Relaxed crystal structures

Mg3NbO5 (I4mm), relaxed in r2SCAN:
{"group": "I4mm", "cell": {"a": 3.851, "c": 15.665}, "sites": [["Mg", "2a", 0, 0, 0], ["Mg", "4b", 0, 0.5, 0.1801], ["Nb", "2a", 0, 0, 0.4024], ["O", "2a", 0, 0, 0.1234], ["O", "2a", 0, 0, 0.2883], ["O", "2a", 0, 0, 0.6938], ["O", "4b", 0, 0.5, 0.4539]]}

Mg3NbO5 (C2/m), relaxed in r2SCAN:
{"group": "C2/m", "cell": {"a": 5.332, "b": 14.734, "c": 5.266, "beta": 109.83}, "sites": [["Nb", "4g", 0, 0.0931, 0], ["Mg", "4g", 0, 0.3024, 0], ["Mg", "2b", 0, 0.5, 0], ["Mg", "2c", 0, 0, 0.5], ["Mg", "4h", 0, 0.2109, 0.5], ["O", "4i", 0.2504, 0, 0.2549], ["O", "8j", 0.2242, 0.2049, 0.238], ["O", "8j", 0.269, 0.4022, 0.2251]]}

MgNb2O4 (Pnnm), no spin, relaxed in r2SCAN:
{"group": "Pnnm", "cell": {"a": 5.033, "b": 10.604, "c": 2.924}, "sites": [["Mg", "2a", 0, 0, 0], ["Nb", "4g", 0.354, 0.7572, 0], ["O", "4g", 0.2974, 0.1328, 0], ["O", "4g", 0.3336, 0.3801, 0]]}

Mg3NbO5 (P1), relaxed in r2SCAN:
{"group": "P1", "cell": {"a": 5.14, "b": 5.14, "c": 24.49, "alpha": 87.99, "beta": 94.01, "gamma": 120}, "sites": [["Nb", "1a", 0.016, 0, 0.047], ["Nb", "1a", 0.3843, 0.6667, 0.152], ["Nb", "1a", 0.4458, -0.0015, 0.3517], ["Nb", "1a", 0.7877, 0.6717, 0.3517], ["Nb", "1a", 0.1191, 0.3298, 0.3517], ["Nb", "1a", 0.1827, 0, 0.5471], ["Mg", "1a", 0.7094, 0.3333, 0.1271], ["Mg", "1a", 0.0559, 0, 0.1666], ["Mg", "1a", 0.7484, 0.3333, 0.2441], ["Mg", "1a", 0.4854, 0.6667, 0.4551], ["Mg", "1a", 0.8228, 0.3333, 0.4674], ["Mg", "1a", 0.5209, 0.6667, 0.5617], ["Mg", "1a", 0.5575, 0.009, 0.6547], ["Mg", "1a", 0.8887, 0.6611, 0.6547], ["Mg", "1a", 0.2096, 0.33, 0.6547], ["Mg", "1a", 0.9185, -0.002, 0.7542], ["Mg", "1a", 0.2538, 0.6688, 0.7543], ["Mg", "1a", 0.583, 0.3333, 0.7543], ["Mg", "1a", 0.2822, 0.0002, 0.8537], ["Mg", "1a", 0.6212, 0.6695, 0.8538], ["Mg", "1a", 0.9514, 0.3304, 0.8537], ["Mg", "1a", 0.6364, -0.0005, 0.9534], ["Mg", "1a", 0.9854, 0.6521, 0.9534], ["Mg", "1a", 0.3327, 0.3484, 0.9534], ["O", "1a", 0.3067, 0.0022, -0.0003], ["O", "1a", 0.696, 0.6936, -0.0003], ["O", "1a", -0.0019, 0.3043, -0.0003], ["O", "1a", 0.718, -0.0296, 0.102], ["O", "1a", 0.0639, 0.7133, 0.102], ["O", "1a", 0.3211, 0.3164, 0.102], ["O", "1a", 0.4384, 0.0115, 0.1892], ["O", "1a", 0.7, 0.625, 0.1892], ["O", "1a", 0.0519, 0.3634, 0.1892], ["O", "1a", 0.7669, 0.0148, 0.3002], ["O", "1a", 0.0857, 0.6519, 0.3002], ["O", "1a", 0.4485, 0.3335, 0.3002], ["O", "1a", 0.7867, 0.004, 0.4071], ["O", "1a", 0.1321, 0.6468, 0.4071], ["O", "1a", 0.4893, 0.3494, 0.4071], ["O", "1a", 0.4824, -0.0259, 0.5086], ["O", "1a", 0.8314, 0.6874, 0.5086], ["O", "1a", 0.1957, 0.3385, 0.5086], ["O", "1a", 0.8837, -0.0204, 0.6052], ["O", "1a", 0.2225, 0.702, 0.6052], ["O", "1a", 0.5001, 0.3184, 0.6052], ["O", "1a", 0.2352, 0, 0.705], ["O", "1a", 0.5683, 0.6669, 0.7035], ["O", "1a", 0.9012, 0.3332, 0.7027], ["O", "1a", 0.6013, 0.0006, 0.8032], ["O", "1a", 0.9342, 0.6642, 0.8032], ["O", "1a", 0.2687, 0.3353, 0.8032], ["O", "1a", 0.9675, 0, 0.9011], ["O", "1a", 0.3016, 0.6668, 0.9034], ["O", "1a", 0.6347, 0.3333, 0.9033]]}

Mg3NbO5 (P1), no spin, relaxed in r2SCAN:
{"group": "P1", "cell": {"a": 5.117, "b": 5.158, "c": 24.514, "alpha": 90.06, "beta": 90.38, "gamma": 120.01}, "sites": [["Nb", "1a", 0.333, 0.667, 0.152], ["Nb", "1a", 0.3354, -0.0011, 0.3566], ["Nb", "1a", 0.6756, 0.6717, 0.3566], ["Nb", "1a", 0.0081, 0.3314, 0.3566], ["Nb", "1a", 0.0149, 0.0071, 0.5522], ["Nb", "1a", 0.371, 0.0154, 0.9653], ["Mg", "1a", 0.7244, 0.702, 0.0593], ["Mg", "1a", 0.0437, 0.3467, 0.045], ["Mg", "1a", 0.6555, 0.314, 0.1424], ["Mg", "1a", -0.007, -0.0033, 0.2153], ["Mg", "1a", 0.668, 0.3332, 0.2486], ["Mg", "1a", 0.3448, 0.6713, 0.4603], ["Mg", "1a", 0.6768, 0.3375, 0.4738], ["Mg", "1a", 0.3471, 0.6718, 0.5661], ["Mg", "1a", 0.358, 0.0167, 0.6595], ["Mg", "1a", 0.6899, 0.6702, 0.6594], ["Mg", "1a", 0.0115, 0.3378, 0.6597], ["Mg", "1a", 0.6894, 0.0062, 0.7588], ["Mg", "1a", 0.0266, 0.6813, 0.7588], ["Mg", "1a", 0.3581, 0.3435, 0.7588], ["Mg", "1a", 0.032, 0.0232, 0.8581], ["Mg", "1a", 0.3526, 0.671, 0.8582], ["Mg", "1a", 0.7041, 0.3437, 0.8579], ["Mg", "1a", 0.7003, 0.6795, 0.9501], ["O", "1a", 0.0308, -0.0103, 0.0024], ["O", "1a", 0.396, 0.7041, 0.0004], ["O", "1a", 0.6841, 0.3524, 0.0013], ["O", "1a", 0.6619, -0.022, 0.1064], ["O", "1a", 0.0086, 0.6207, 0.1015], ["O", "1a", 0.3647, 0.3886, 0.1005], ["O", "1a", 0.3645, 0.0063, 0.1969], ["O", "1a", 0.6331, 0.6217, 0.1984], ["O", "1a", -0.0043, 0.3627, 0.1989], ["O", "1a", 0.6782, 0.014, 0.3046], ["O", "1a", -0.01, 0.6592, 0.3049], ["O", "1a", 0.3443, 0.3246, 0.305], ["O", "1a", 0.6603, 0.0056, 0.4113], ["O", "1a", 0.0052, 0.6496, 0.4114], ["O", "1a", 0.3613, 0.3517, 0.4115], ["O", "1a", 0.3256, -0.0216, 0.5128], ["O", "1a", 0.6744, 0.6928, 0.5128], ["O", "1a", 0.0387, 0.3432, 0.5128], ["O", "1a", 0.6988, -0.0139, 0.6091], ["O", "1a", 0.0377, 0.7114, 0.609], ["O", "1a", 0.3148, 0.3251, 0.609], ["O", "1a", 0.0215, 0.0104, 0.7086], ["O", "1a", 0.3543, 0.6749, 0.7069], ["O", "1a", 0.6894, 0.3435, 0.7062], ["O", "1a", 0.3617, 0.0126, 0.8052], ["O", "1a", 0.6928, 0.677, 0.8065], ["O", "1a", 0.0266, 0.3455, 0.8075], ["O", "1a", 0.6675, -0.0055, 0.9048], ["O", "1a", 0.0439, 0.7134, 0.9047], ["O", "1a", 0.3842, 0.3344, 0.9048]]}

Mg3NbO5 (P321), relaxed in r2SCAN:
{"group": "P321", "cell": {"a": 5.236, "c": 23.809}, "sites": [["Nb", "2c", 0, 0, 0.052], ["Mg", "2d", "1/3", "2/3", 0.0424], ["Mg", "6g", 0.3473, 0.0033, 0.1515], ["Mg", "6g", 0.6784, 0.0038, 0.2532], ["Nb", "2d", "1/3", "2/3", 0.3536], ["Mg", "2d", "2/3", "1/3", 0.3604], ["Nb", "2d", "1/3", "2/3", 0.459], ["Mg", "2c", 0, 0, 0.44], ["O", "3e", 0.3178, 0, 0], ["O", "6g", 0.6693, -0.026, 0.1021], ["O", "2c", 0, 0, 0.2046], ["O", "2d", "1/3", "2/3", 0.2021], ["O", "2d", "2/3", "1/3", 0.2004], ["O", "6g", 0.3607, -0.0015, 0.3026], ["O", "6g", 0.6465, -0.0144, 0.4038], ["O", "3f", 0.313, 0, 0.5]]}

Mg3NbO5 (P-1), relaxed in r2SCAN:
{"group": "P-1", "cell": {"a": 6.212, "b": 5.926, "c": 10.797, "alpha": 82.11, "beta": 81.46, "gamma": 90}, "sites": [["Mg", "1a", 0, 0, 0], ["Mg", "1d", 0.5, 0, 0], ["Nb", "2i", 0.1983, 0.1821, 0.1971], ["Nb", "2i", 0.1978, 0.7194, 0.1973], ["Mg", "2i", 0.7224, 0.4726, 0.1094], ["Mg", "2i", 0.8766, 0.9011, 0.4009], ["Mg", "2i", 0.4389, 0.9012, 0.3935], ["Mg", "2i", 0.8824, 0.3986, 0.401], ["Mg", "2i", 0.4301, 0.4015, 0.3955], ["O", "2i", 0.2469, 0.2327, 0.0135], ["O", "2i", 0.7535, 0.2394, 0.9863], ["O", "2i", 0.9478, 0.9499, 0.2019], ["O", "2i", 0.4473, 0.9492, 0.2023], ["O", "2i", 0.969, 0.4479, 0.2075], ["O", "2i", 0.4248, 0.4483, 0.208], ["O", "2i", 0.1456, 0.1468, 0.3918], ["O", "2i", 0.6528, 0.1477, 0.4158], ["O", "2i", 0.1446, 0.6572, 0.392], ["O", "2i", 0.6554, 0.6446, 0.4154]]}

Mg3NbO5 (P1), no spin, relaxed in r2SCAN:
{"group": "P1", "cell": {"a": 5.161, "b": 5.172, "c": 24.247, "alpha": 90.03, "beta": 89.96, "gamma": 119.93}, "sites": [["Nb", "1a", 0.702, 0, 0.159], ["Nb", "1a", -0.0029, 0.7078, 0.1584], ["Nb", "1a", 0.2896, 0.2864, 0.1583], ["Nb", "1a", -0.0037, -0.0025, 0.3478], ["Nb", "1a", -0.0046, -0.0033, 0.4732], ["Nb", "1a", -0.0054, -0.0031, 0.6423], ["Mg", "1a", 0.6638, 0.6673, 0.0411], ["Mg", "1a", -0.0074, 0.3266, 0.0411], ["Mg", "1a", 0.3295, 0.6638, 0.2632], ["Mg", "1a", 0.6628, 0.3308, 0.274], ["Mg", "1a", 0.3285, 0.6632, 0.3792], ["Mg", "1a", 0.6623, 0.3308, 0.444], ["Mg", "1a", 0.3286, 0.6636, 0.5434], ["Mg", "1a", 0.6612, 0.3299, 0.5673], ["Mg", "1a", 0.3277, 0.6629, 0.6538], ["Mg", "1a", 0.3322, 0.004, 0.7499], ["Mg", "1a", 0.6644, 0.659, 0.7498], ["Mg", "1a", 0.9871, 0.3268, 0.7499], ["Mg", "1a", 0.6636, -0.0052, 0.8501], ["Mg", "1a", -0.0057, 0.6635, 0.85], ["Mg", "1a", 0.3257, 0.332, 0.85], ["Mg", "1a", 0.0055, -0.003, 0.9503], ["Mg", "1a", 0.3277, 0.6743, 0.9504], ["Mg", "1a", 0.6507, 0.32, 0.9502], ["O", "1a", 0.6802, -0.0032, -0.0035], ["O", "1a", 0.9731, 0.6404, -0.0028], ["O", "1a", 0.3295, 0.3538, -0.0027], ["O", "1a", -0.0157, -0.0024, 0.0978], ["O", "1a", 0.3314, 0.651, 0.1123], ["O", "1a", 0.6791, 0.3455, 0.1112], ["O", "1a", 0.3503, 0.0006, 0.2127], ["O", "1a", 0.6442, 0.6416, 0.2118], ["O", "1a", -0.0044, 0.3519, 0.2117], ["O", "1a", 0.6527, -0.0263, 0.3129], ["O", "1a", 0.0196, 0.6769, 0.3131], ["O", "1a", 0.3162, 0.3413, 0.3131], ["O", "1a", 0.2858, -0.0003, 0.4084], ["O", "1a", 0.7087, 0.7078, 0.4084], ["O", "1a", 0.9929, 0.2839, 0.4084], ["O", "1a", 0.6741, 0.0247, 0.5032], ["O", "1a", 0.9677, 0.6482, 0.5031], ["O", "1a", 0.344, 0.3179, 0.5031], ["O", "1a", 0.3019, -0.0344, 0.601], ["O", "1a", 0.6569, 0.6897, 0.601], ["O", "1a", 0.0256, 0.3346, 0.6011], ["O", "1a", 0.6769, -0.0251, 0.6981], ["O", "1a", 0.0161, 0.701, 0.6981], ["O", "1a", 0.2904, 0.3141, 0.6981], ["O", "1a", -0.0045, -0.0032, 0.7986], ["O", "1a", 0.3278, 0.6643, 0.7969], ["O", "1a", 0.6604, 0.3294, 0.796], ["O", "1a", 0.3283, -0.0026, 0.8983], ["O", "1a", 0.6605, 0.6619, 0.8968], ["O", "1a", -0.0062, 0.3308, 0.8968]]}

Mg3NbO5 (C2/m), relaxed in r2SCAN:
{"group": "C2/m", "cell": {"a": 5.072, "b": 15.188, "c": 5.072, "beta": 104.91}, "sites": [["Mg", "4g", 0, 0.0945, 0], ["Mg", "4g", 0, 0.298, 0], ["Mg", "4h", 0, 0.2018, 0.5], ["Nb", "4h", 0, 0.4144, 0.5], ["O", "4i", 0.2416, 0, 0.2417], ["O", "8j", 0.2361, 0.3852, 0.2636], ["O", "8j", 0.2456, 0.1963, 0.2461]]}

Mg3ZrO5 (C2/m), no spin, relaxed in r2SCAN:
{"group": "C2/m", "cell": {"a": 5.103, "b": 15.822, "c": 5.096, "beta": 105.47}, "sites": [["Mg", "4g", 0, 0.0938, 0], ["Mg", "4g", 0, 0.2965, 0], ["Mg", "4h", 0, 0.201, 0.5], ["Zr", "4h", 0, 0.4039, 0.5], ["O", "4i", 0.2623, 0, 0.2631], ["O", "8j", 0.2478, 0.3791, 0.2507], ["O", "8j", 0.2533, 0.1972, 0.2531]]}

Mg3ZrO5 (C2/m), no spin, relaxed in r2SCAN:
{"group": "C2/m", "cell": {"a": 5.406, "b": 15.226, "c": 5.323, "beta": 112.24}, "sites": [["Zr", "4g", 0, 0.1047, 0], ["Mg", "4g", 0, 0.3056, 0], ["Mg", "2b", 0, 0.5, 0], ["Mg", "2c", 0, 0, 0.5], ["Mg", "4h", 0, 0.2072, 0.5], ["O", "4i", 0.2216, 0, 0.2267], ["O", "8j", 0.2277, 0.2085, 0.2404], ["O", "8j", 0.2648, 0.4007, 0.231]]}
